Relaxed structures from a DFT study of these cases:
- bis(diethylamino)silane adsorbed on a full inhibitor layer of butanethiol (bound by BuSH → C4H9S* + ½ H2; 5.9 per nm²) on bare Mo(110)
- the reaction SiH2(NEt2)2 → C8H21N2Si* + H* (by C-H scission; SiH2(NEt2)2 = bis(diethylamino)silane) at a full inhibitor layer of butanethiol (bound by BuSH → C4H9S* + ½ H2; 5.9 per nm²) on bare Mo(110)
- the reaction SiH2(NEt2)2 → SiH(NEt2)2* + H* (SiH2(NEt2)2 = bis(diethylamino)silane) at a full inhibitor layer of butanethiol (bound by BuSH → C4H9S* + ½ H2; 5.9 per nm²) on bare Mo(110)
- the reaction [C4H9S]* + SiH2(NEt2)2 → NEt2* + [C4H9S]SiH2(NEt2) (SiH2(NEt2)2 = bis(diethylamino)silane) at a full inhibitor layer of butanethiol (bound by BuSH → C4H9S* + ½ H2; 5.9 per nm²) on bare Mo(110)
- bis(diethylamino)silane adsorbed on a full inhibitor layer of butanethiol (bound by BuSH → C4H9S* + ½ H2; 5.9 per nm²), less one molecule per cell, on bare Mo(110)
- the reaction SiH2(NEt2)2 → C8H21N2Si* + H* (by C-H scission; SiH2(NEt2)2 = bis(diethylamino)silane) at a full inhibitor layer of butanethiol (bound by BuSH → C4H9S* + ½ H2; 5.9 per nm²), less one molecule per cell, on bare Mo(110)
- the reaction [C4H9S]* + SiH2(NEt2)2 → NEt2* + [C4H9S]SiH2(NEt2) (SiH2(NEt2)2 = bis(diethylamino)silane) at a full inhibitor layer of butanethiol (bound by BuSH → C4H9S* + ½ H2; 5.9 per nm²), less one molecule per cell, on bare Mo(110)
- the reaction SiH2(NEt2)2 → SiH(NEt2)2* + H* (SiH2(NEt2)2 = bis(diethylamino)silane) at a full inhibitor layer of butanethiol (bound by BuSH → C4H9S* + ½ H2; 5.9 per nm²), less one molecule per cell, on bare Mo(110)

They can include metastable forms and reference structures, such as a clean host or a free molecule. Learned potentials proposed many of the starting structures, and made any amorphous part.

A slab (C44H103Mo88N2S9Si), relaxed in r2SCAN+rVV10 with the first 44 atoms held:
247
Lattice="12.9631 0 0 -6.1003 11.8623 0 0 0 32.5" pbc="T T F"
Mo 6.482 0 6
Mo 9.15 0.539 6
Mo 11.819 1.078 6
Mo 1.525 1.618 6
Mo 4.194 2.157 6
Mo 6.863 2.696 6
Mo 9.532 3.235 6
Mo -0.762 3.774 6
Mo 1.906 4.314 6
Mo 4.575 4.853 6
Mo 7.244 5.392 6
Mo -3.05 5.931 6
Mo -0.381 6.47 6
Mo 2.288 7.01 6
Mo 4.957 7.549 6
Mo 7.625 8.088 6
Mo -2.669 8.627 6
Mo 0 9.166 6
Mo 2.669 9.706 6
Mo 5.338 10.245 6
Mo -4.957 10.784 6
Mo -2.288 11.323 6
Mo 0 0 8.223
Mo 2.669 0.539 8.223
Mo 5.338 1.078 8.223
Mo 8.007 1.618 8.223
Mo 10.676 2.157 8.223
Mo 0.381 2.696 8.223
Mo 3.05 3.235 8.223
Mo 5.719 3.774 8.223
Mo 8.388 4.314 8.223
Mo -1.906 4.853 8.223
Mo 0.763 5.392 8.223
Mo 3.431 5.931 8.223
Mo 6.1 6.47 8.223
Mo 8.769 7.01 8.223
Mo -1.525 7.549 8.223
Mo 1.144 8.088 8.223
Mo 3.813 8.627 8.223
Mo 6.482 9.166 8.223
Mo -3.813 9.706 8.223
Mo -1.144 10.245 8.223
Mo 1.525 10.784 8.223
Mo 4.194 11.323 8.223
Mo 11.796 1.099 10.421
Mo 1.54 1.605 10.442
Mo 6.839 2.718 10.437
Mo 1.885 4.342 10.444
Mo -3.059 5.953 10.438
Mo 7.61 8.097 10.444
Mo -2.658 8.618 10.449
Mo 2.654 9.712 10.429
Mo 5.348 10.226 10.443
Mo -2.303 11.337 10.422
Mo 0.394 11.843 10.435
Mo 9.15 0.54 10.452
Mo 4.183 2.158 10.461
Mo 9.541 3.237 10.476
Mo -0.775 3.777 10.47
Mo 4.564 4.851 10.452
Mo 7.24 5.385 10.461
Mo -0.4 6.474 10.459
Mo 2.288 6.997 10.46
Mo 4.97 7.543 10.467
Mo 0.014 9.164 10.461
Mo -4.948 10.785 10.452
Mo 6.859 11.858 12.548
Mo 5.337 1.04 12.574
Mo 7.98 1.592 12.554
Mo 0.38 2.666 12.574
Mo 3.072 3.203 12.592
Mo 8.379 4.334 12.645
Mo -1.882 4.819 12.632
Mo 6.106 6.47 12.596
Mo 8.809 6.977 12.611
Mo 1.161 8.077 12.591
Mo 3.835 8.599 12.581
Mo -3.777 9.688 12.56
Mo -1.122 10.233 12.57
Mo 4.214 11.282 12.561
Mo 5.754 3.766 12.688
Mo 0.825 5.378 12.676
Mo 3.427 5.919 12.681
Mo -1.515 7.53 12.695
Mo 6.512 9.179 12.727
Mo 1.545 10.79 12.738
Mo 2.64 0.5 12.771
Mo 10.628 2.097 12.762
S 9.192 0.628 14.381
S 3.983 1.909 14.395
S -1.029 3.407 14.404
S 0.203 9.527 14.44
S -4.884 10.956 14.394
S 5.188 8.017 14.477
S -2.826 6.69 14.626
S 7.145 3.804 14.708
S 2.197 5.258 14.708
H 7.323 6.101 15.521
H 2.342 7.525 15.601
H -2.637 8.913 15.598
H 5.152 10.033 15.748
H 0.158 11.445 15.829
H 1.027 0.872 15.929
C 7.058 5.146 15.982
C 2.107 6.55 16.037
C -2.878 7.932 16.015
C 9.033 1.179 16.148
H 8.961 2.265 16.055
H 3.965 3.555 16.065
C 5.071 8.989 16.066
C 0.088 10.385 16.09
C -5.065 11.656 16.112
C 3.908 2.469 16.163
C -1.142 3.87 16.197
H -1.173 4.96 16.155
H 6.017 5.194 16.318
H 1.066 6.564 16.378
H -3.919 7.944 16.353
H 4.052 8.817 16.423
H -0.928 10.188 16.441
H 6.902 11.356 16.445
H 8.058 0.812 16.477
H 2.904 2.218 16.513
H 10.85 3.514 16.546
H 11.113 1.024 16.644
H 5.969 2.099 16.613
H 0.95 3.578 16.56
H 9.025 4.764 16.706
H 7.103 8.792 16.713
H 2.128 10.139 16.705
H -3.005 11.467 16.673
H 4.087 6.244 16.792
H -0.904 7.57 16.761
C 10.144 0.758 17.083
C 4.991 1.949 17.085
C -0.001 3.396 17.074
C 8.005 4.77 17.108
C -1.937 7.507 17.126
C 6.097 8.611 17.11
C 1.123 9.968 17.111
C -3.993 11.255 17.101
C 3.056 6.153 17.155
H 4.044 11.533 17.209
H 4.874 0.874 17.253
H -0.073 2.319 17.251
H 6.034 7.537 17.315
H 1.042 8.894 17.303
H -4.031 10.176 17.276
H 7.791 3.743 17.429
H 2.909 5.092 17.385
H -2.116 6.451 17.359
H 8.155 6.715 18.02
H 1.985 1.221 18.215
H 5.052 3.773 18.215
H 0.07 5.224 18.194
H 3.016 8.023 18.223
H -1.938 9.379 18.195
H 5.952 10.467 18.183
H 1.006 11.818 18.19
H 9.976 2.529 18.294
C 7.951 5.684 18.324
C 1.932 0.147 18.419
C 9.971 1.442 18.441
C 4.93 2.702 18.416
C -0.022 4.152 18.405
C 2.883 6.959 18.437
C -2.09 8.317 18.408
C 5.894 9.397 18.404
C 0.944 10.749 18.412
H 6.936 5.681 18.741
H 8.978 1.203 18.838
H 3.929 2.585 18.846
H 1.851 6.848 18.792
H -3.123 8.224 18.764
H 4.876 9.221 18.772
H -0.07 10.581 18.794
H -5.179 11.826 18.803
H 2.057 3.78 18.888
H -0.999 4.018 18.884
H 9.961 5.234 18.983
H 12.031 1.294 19.105
H 6.983 2.387 19.055
H 2.979 10.513 19.123
H -2.129 11.775 19.12
H 4.885 6.645 19.203
H -0.095 7.967 19.179
H 7.918 9.224 19.156
C 5.966 2.255 19.436
C 1.078 3.728 19.368
C 8.946 5.251 19.39
C 11.026 1.064 19.469
C 3.85 6.533 19.534
C -1.134 7.869 19.504
C 6.895 9.049 19.496
C 1.957 10.397 19.493
C -3.149 11.647 19.49
H 5.845 1.202 19.698
H 0.934 2.7 19.712
H 8.721 4.242 19.745
H 4.893 11.859 19.7
H 3.702 5.485 19.806
H -1.301 6.821 19.766
H 6.82 7.998 19.784
H 1.84 9.363 19.826
H -3.257 10.609 19.809
H 1.107 4.374 20.248
H 8.946 5.917 20.256
H 2.837 0.419 20.372
H 10.875 1.608 20.404
H 5.882 2.833 20.358
H 3.723 7.136 20.438
H -1.255 8.465 20.413
H 6.735 9.654 20.392
H 1.846 11.045 20.366
H 10.74 4.115 21.113
H 8.475 2.493 21.367
H 7.058 4.368 21.447
H -0.68 3.43 21.566
H 6.089 6.565 21.785
C -1.59 3.884 21.976
H -0.677 5.848 22.049
H -0.099 1.345 22.129
H 7.832 6.709 22.062
C 6.909 6.263 22.44
H 11.534 0.261 22.546
C 7.008 4.743 22.472
Si 8.978 2.782 22.739
C -1.245 5.18 22.701
N 10.681 2.908 22.812
H 6.078 4.34 22.903
C 12.255 0.971 22.956
H -2.157 5.693 23.01
N 8.188 4.249 23.17
H 6.711 6.683 23.427
H -0.047 0.437 23.642
H 8.674 1.638 23.649
H -0.641 4.989 23.59
C 11.533 2.106 23.678
H -0.693 2.755 24.168
H 10.916 1.685 24.476
C 8.393 4.748 24.526
H 8.54 5.835 24.507
H 9.336 4.329 24.892
H 6.325 4.861 25.196
H 7.117 3.321 25.54
C 7.268 4.401 25.497
H 7.505 4.757 26.501

A slab (C44H103Mo88N2S9Si), relaxed in r2SCAN+rVV10 with the first 44 atoms held:
247
Lattice="12.9631 0 0 -6.1003 11.8623 0 0 0 32.5" pbc="T T F"
Mo 6.482 0 6
Mo 9.15 0.539 6
Mo 11.819 1.078 6
Mo 1.525 1.618 6
Mo 4.194 2.157 6
Mo 6.863 2.696 6
Mo 9.532 3.235 6
Mo -0.762 3.774 6
Mo 1.906 4.314 6
Mo 4.575 4.853 6
Mo 7.244 5.392 6
Mo -3.05 5.931 6
Mo -0.381 6.47 6
Mo 2.288 7.01 6
Mo 4.957 7.549 6
Mo 7.625 8.088 6
Mo -2.669 8.627 6
Mo 0 9.166 6
Mo 2.669 9.706 6
Mo 5.338 10.245 6
Mo -4.957 10.784 6
Mo -2.288 11.323 6
Mo 0 0 8.223
Mo 2.669 0.539 8.223
Mo 5.338 1.078 8.223
Mo 8.007 1.618 8.223
Mo 10.676 2.157 8.223
Mo 0.381 2.696 8.223
Mo 3.05 3.235 8.223
Mo 5.719 3.774 8.223
Mo 8.388 4.314 8.223
Mo -1.906 4.853 8.223
Mo 0.763 5.392 8.223
Mo 3.431 5.931 8.223
Mo 6.1 6.47 8.223
Mo 8.769 7.01 8.223
Mo -1.525 7.549 8.223
Mo 1.144 8.088 8.223
Mo 3.813 8.627 8.223
Mo 6.482 9.166 8.223
Mo -3.813 9.706 8.223
Mo -1.144 10.245 8.223
Mo 1.525 10.784 8.223
Mo 4.194 11.323 8.223
Mo 9.149 0.543 10.445
Mo 11.797 1.099 10.423
Mo 1.545 1.605 10.446
Mo 6.837 2.718 10.432
Mo 1.886 4.346 10.446
Mo 9.899 5.94 10.442
Mo -2.655 8.62 10.44
Mo 2.655 9.715 10.427
Mo 5.354 10.223 10.438
Mo -4.95 10.786 10.449
Mo -2.302 11.333 10.427
Mo 0.392 11.845 10.436
Mo 4.18 2.162 10.466
Mo 9.551 3.244 10.495
Mo -0.765 3.768 10.464
Mo 4.557 4.857 10.45
Mo 7.24 5.377 10.452
Mo -0.415 6.466 10.476
Mo 2.286 7.001 10.46
Mo 4.967 7.543 10.468
Mo 7.613 8.094 10.451
Mo 0.016 9.17 10.46
Mo 6.855 11.859 12.542
Mo 5.333 1.039 12.575
Mo 7.966 1.597 12.555
Mo 0.374 2.678 12.569
Mo 3.082 3.206 12.606
Mo 6.107 6.467 12.603
Mo 8.767 6.982 12.591
Mo -1.517 7.527 12.624
Mo 1.154 8.085 12.598
Mo 3.838 8.608 12.577
Mo -3.761 9.683 12.563
Mo -1.123 10.232 12.587
Mo 4.219 11.279 12.558
Mo 10.617 2.093 12.746
Mo 5.756 3.773 12.678
Mo 8.358 4.324 12.653
Mo -1.902 4.848 12.749
Mo 0.831 5.394 12.671
Mo 3.426 5.92 12.697
Mo 6.514 9.186 12.737
Mo 1.56 10.801 12.727
Mo 2.622 0.498 12.769
S 9.183 0.597 14.363
S 3.937 1.854 14.401
S -1.011 3.335 14.418
S 5.192 7.952 14.447
S 0.271 9.588 14.437
S -4.906 10.887 14.363
S -2.807 6.416 14.52
S 7.138 3.689 14.696
S 2.175 5.226 14.712
H 2.367 7.477 15.63
H -2.207 8.487 15.585
H 7.315 5.932 15.651
H -0.895 7.304 15.71
C -1.97 7.45 15.844
H 5.225 9.87 15.843
H 0.272 11.488 15.853
H 9.165 2.25 16.036
C 7.009 4.958 16.04
H 1.019 0.66 16.053
C 9.133 1.163 16.13
H 3.788 3.417 16.149
H -0.838 5.012 16.058
C 2.098 6.507 16.055
C 5.128 8.812 16.101
C 0.203 10.424 16.094
C -5.031 11.433 16.136
C 3.807 2.326 16.194
C -1.025 3.943 16.168
H 5.951 5.005 16.32
H 1.053 6.553 16.384
H 11.209 0.833 16.535
H 8.142 0.89 16.5
H 2.823 1.985 16.525
H 10.916 3.804 16.53
H 4.113 8.643 16.468
H -0.804 10.222 16.469
H 6.965 11.072 16.49
H 5.888 2.041 16.62
H 0.994 3.407 16.606
H -2.941 11.267 16.573
H 7.169 8.487 16.684
H 2.253 10.163 16.666
H 4.048 6.11 16.846
H 8.928 4.554 16.878
C 10.241 0.642 17.015
C -3.896 10.988 17.033
C 4.922 1.834 17.095
C 0.01 3.327 17.082
C 6.163 8.358 17.106
H -3.893 9.894 17.122
C 1.256 9.979 17.084
H 4.059 11.418 17.133
H 4.858 0.75 17.228
H -0.192 2.262 17.237
C 7.88 4.491 17.194
C 3.007 6.075 17.192
H 1.178 8.9 17.241
C -2.409 7.107 17.254
H 6.045 7.288 17.298
H 7.684 3.43 17.385
H 2.804 5.025 17.429
H -2.316 6.031 17.43
H -3.47 7.352 17.38
H -0.509 7.669 18.083
H -1.711 8.938 18.141
H 10.296 2.402 18.249
H 0.185 5.129 18.234
H 3.05 7.956 18.238
H 6.118 10.209 18.192
H 1.164 11.792 18.226
H 2.087 0.861 18.288
H 4.918 3.619 18.282
H 7.87 6.327 18.311
C -1.57 7.861 18.283
C 10.183 1.32 18.384
C 0.019 4.061 18.423
C 6.031 9.141 18.411
C 1.088 10.716 18.41
C -4.03 11.635 18.412
C 4.841 2.538 18.45
C 7.697 5.264 18.491
C 2.855 6.904 18.462
H 9.185 1.177 18.815
H 6.656 5.174 18.825
H 1.812 6.858 18.801
H 5.02 9.002 18.811
H 0.069 10.548 18.779
H -5.016 11.397 18.825
H 3.849 2.369 18.883
H 2.07 3.6 18.933
H -0.973 3.985 18.886
H 12.237 0.92 18.955
H 6.905 2.205 19.041
H -1.958 11.41 19.006
H 8.069 8.815 19.075
H 3.11 10.384 19.118
H 9.676 4.853 19.262
H 4.825 6.5 19.264
C 11.229 0.813 19.364
C 1.078 3.546 19.386
C -2.956 11.22 19.406
C 5.899 2.099 19.453
C 7.053 8.756 19.473
C 2.084 10.31 19.487
C 8.634 4.771 19.583
C 3.78 6.44 19.579
H -3.023 10.156 19.643
H 4.977 11.618 19.593
H 5.77 1.054 19.74
H 0.894 2.503 19.658
C -1.886 7.48 19.723
H 8.448 3.72 19.817
H 6.895 7.735 19.826
H 1.921 9.28 19.81
H 3.577 5.401 19.852
H -1.64 6.431 19.91
H -2.948 7.61 19.947
H 11.187 1.359 20.308
H 1.102 4.133 20.308
H 6.997 9.421 20.338
H -3.049 11.775 20.343
H 5.848 2.7 20.363
H -1.317 8.089 20.429
H 2.002 10.955 20.365
H 8.526 5.348 20.505
H 3.669 7.053 20.477
H -0.952 3.322 21.22
H 8.779 1.79 21.404
H 10.37 3.853 21.504
H -0.044 0.562 21.841
C -1.683 3.521 22.016
H 7.318 3.507 21.969
H 0.744 2.112 22.15
H -1.036 5.561 22.307
C 0.267 1.253 22.627
N 10.96 2.29 22.729
Si 9.32 1.783 22.79
H 6.95 5.8 22.756
C -1.167 4.651 22.898
C 7.293 3.684 23.047
H 8.65 5.377 23.019
H 1.021 0.761 23.244
H -0.2 4.406 23.342
C 7.624 5.149 23.318
H 9.379 0.432 23.409
H 6.261 3.487 23.372
C 12.039 1.673 23.482
N 8.186 2.722 23.673
H -1.868 4.862 23.708
H 11.629 0.792 23.984
H -0.569 2.343 24.28
H 7.516 5.395 24.376
C 8.149 2.659 25.131
H 8.191 1.607 25.44
H 7.176 3.037 25.464
H 10.244 3.013 25.553
H 9.262 4.476 25.583
C 9.27 3.416 25.84
H 9.171 3.323 26.924

A slab (C40H94Mo88N2S8Si), relaxed in r2SCAN+rVV10 with the first 44 atoms held:
233
Lattice="12.9631 0 0 -6.1003 11.8623 0 0 0 32.5" pbc="T T F"
Mo 6.482 0 6
Mo 9.15 0.539 6
Mo 11.819 1.078 6
Mo 1.525 1.618 6
Mo 4.194 2.157 6
Mo 6.863 2.696 6
Mo 9.532 3.235 6
Mo -0.762 3.774 6
Mo 1.906 4.314 6
Mo 4.575 4.853 6
Mo 7.244 5.392 6
Mo -3.05 5.931 6
Mo -0.381 6.47 6
Mo 2.288 7.01 6
Mo 4.957 7.549 6
Mo 7.625 8.088 6
Mo -2.669 8.627 6
Mo 0 9.166 6
Mo 2.669 9.706 6
Mo 5.338 10.245 6
Mo -4.957 10.784 6
Mo -2.288 11.323 6
Mo 0 0 8.223
Mo 2.669 0.539 8.223
Mo 5.338 1.078 8.223
Mo 8.007 1.618 8.223
Mo 10.676 2.157 8.223
Mo 0.381 2.696 8.223
Mo 3.05 3.235 8.223
Mo 5.719 3.774 8.223
Mo 8.388 4.314 8.223
Mo -1.906 4.853 8.223
Mo 0.763 5.392 8.223
Mo 3.431 5.931 8.223
Mo 6.1 6.47 8.223
Mo 8.769 7.01 8.223
Mo -1.525 7.549 8.223
Mo 1.144 8.088 8.223
Mo 3.813 8.627 8.223
Mo 6.482 9.166 8.223
Mo -3.813 9.706 8.223
Mo -1.144 10.245 8.223
Mo 1.525 10.784 8.223
Mo 4.194 11.323 8.223
Mo 9.144 0.54 10.447
Mo 11.791 1.096 10.424
Mo 1.536 1.594 10.446
Mo 6.835 2.725 10.441
Mo 1.884 4.337 10.435
Mo 7.255 5.377 10.439
Mo -3.056 5.95 10.443
Mo 2.656 9.726 10.437
Mo 5.363 10.222 10.426
Mo -2.307 11.339 10.427
Mo 0.392 11.845 10.439
Mo 4.184 2.161 10.459
Mo 9.542 3.231 10.46
Mo -0.772 3.772 10.462
Mo 4.552 4.858 10.464
Mo -0.38 6.47 10.479
Mo 2.298 7.003 10.456
Mo 4.966 7.544 10.458
Mo 7.608 8.09 10.451
Mo -2.658 8.616 10.464
Mo 0.012 9.164 10.467
Mo -4.949 10.781 10.461
Mo 7.994 1.608 12.54
Mo 5.328 1.048 12.568
Mo 0.372 2.653 12.573
Mo 3.078 3.252 12.596
Mo 8.405 4.327 12.649
Mo -1.926 4.793 12.593
Mo 6.139 6.481 12.583
Mo 1.138 8.063 12.623
Mo 3.841 8.652 12.563
Mo -3.795 9.697 12.571
Mo -1.13 10.241 12.579
Mo 4.238 11.275 12.576
Mo 6.85 11.859 12.58
Mo 10.656 2.115 12.681
Mo 5.769 3.748 12.716
Mo 0.82 5.42 12.658
Mo 3.405 5.892 12.682
Mo 8.791 6.975 12.651
Mo -1.538 7.555 12.717
Mo 6.511 9.163 12.692
Mo 2.656 0.521 12.785
Mo 1.535 10.796 12.753
S 9.098 0.468 14.328
S -0.393 4.089 14.349
S 4.671 7.282 14.341
S 4.01 1.983 14.389
S 0.195 9.503 14.43
S -4.858 11.02 14.424
S 7.253 3.678 14.706
S -2.848 6.745 14.679
H 7.34 5.958 15.58
H -2.703 8.972 15.654
H 0.866 0.907 15.984
C 7.168 4.975 16.028
H 0.336 11.302 15.966
H 4.046 3.626 16.085
H 1.857 4.68 16.15
C -2.977 7.992 16.052
C 0.149 10.239 16.139
C -5.136 11.691 16.148
C 9.137 0.636 16.165
H 11.226 1.121 16.232
C 3.937 2.541 16.169
C -0.249 4.258 16.177
C 4.45 7.332 16.172
H 10.156 2.519 16.268
H 0.844 6.102 16.285
H 3.387 7.53 16.326
H -4.033 8.022 16.344
H 8.169 1.065 16.439
H 6.146 4.936 16.419
H 6.36 8.283 16.413
H 2.921 2.321 16.509
H -0.203 3.234 16.55
H -1.191 4.709 16.499
H 4.682 6.332 16.545
H 4.992 9.382 16.491
H -0.884 10.123 16.474
H 6.856 11.293 16.457
C 10.283 1.498 16.647
H 5.978 2.064 16.584
C 0.949 5.066 16.629
H 3.113 11.482 16.558
H 9.183 4.767 16.719
H 2.14 9.662 16.697
H -3.069 11.596 16.711
C 5.338 8.387 16.803
H -1.045 7.543 16.856
C 5.002 1.956 17.073
C 8.169 4.643 17.12
C 1.128 9.639 17.121
C -4.048 11.356 17.143
H 4.836 0.882 17.216
C -2.087 7.545 17.2
H 0.893 8.581 17.285
H -4.046 10.279 17.333
H 8.07 3.583 17.386
H -2.322 6.503 17.448
H 8.123 6.547 18.13
C 10.327 1.485 18.172
C 1.085 5.011 18.151
H -1.994 9.439 18.217
H 1.927 1.329 18.258
H 5.2 3.739 18.25
H 3.208 5.431 18.288
C 5.355 8.278 18.325
H 1.284 11.456 18.262
H -0.54 1.968 18.426
C 5.021 2.671 18.424
C 7.992 5.487 18.378
H 2.188 6.863 18.361
C 1.092 10.394 18.45
C 1.857 0.252 18.455
H 10.418 0.446 18.512
H -1.611 3.367 18.488
H 1.188 3.964 18.464
C -2.216 8.395 18.458
H 9.364 1.838 18.559
H 0.155 5.371 18.607
H 5.769 7.305 18.604
H 7.198 9.378 18.627
H 6.96 5.382 18.734
C 2.262 5.819 18.674
H 4.329 8.289 18.703
H 5.745 10.372 18.737
H 0.838 0.081 18.82
C 11.447 2.318 18.771
H -3.261 8.381 18.796
H 7.074 2.178 18.922
H 4.031 2.601 18.891
H 0.079 10.338 18.864
C 6.163 9.39 18.979
H 3.118 10.009 19.099
H 9.989 5.169 19.163
H -2.219 11.806 19.178
H -0.264 7.894 19.26
C 6.079 2.126 19.373
C 8.951 5.087 19.492
C 2.097 9.87 19.463
C -3.248 11.722 19.539
H 5.888 1.08 19.621
C -1.306 7.928 19.587
H 1.952 8.804 19.654
H 8.787 4.048 19.793
H 2.312 5.8 19.765
H 11.441 2.269 19.861
H -1.578 6.925 19.924
H -3.402 10.689 19.858
H 6.176 9.296 20.067
H 6.11 2.691 20.308
H 2.756 0.501 20.419
H 8.831 5.717 20.377
H -1.361 8.598 20.449
H 2.02 10.392 20.418
H 4.244 11.504 20.832
H 12.55 0.238 21.003
H 9.068 1.745 21.03
H 0.377 11.569 21.539
H 0.363 1.697 21.574
Si 9.899 0.73 21.74
H 10.812 3.996 21.663
H -0.403 3.827 21.832
C -0.273 0.86 21.892
N 11.389 1.356 22.317
C -1.346 3.842 22.383
H -4.68 11.574 22.613
C 0.298 11.633 22.626
H 7.416 1.659 22.728
H 5.409 0.166 22.872
C 0.441 0.044 22.965
N 8.842 0.165 22.961
H 0.363 10.621 23.029
H -1.322 4.699 23.061
C 7.496 0.67 23.187
C 11.404 2.545 23.16
H 6.713 11.025 23.223
H 3.985 10.406 23.364
H 10.45 2.595 23.696
H 0.591 0.626 23.877
H -0.787 2.442 23.933
C 3.188 10.971 23.861
H 2.373 10.257 24.026
H 7.336 0.817 24.263
H 10.668 0.279 25.039
C 3.704 11.493 25.198
H 9.037 0.206 25.719
H 4.004 10.669 25.849
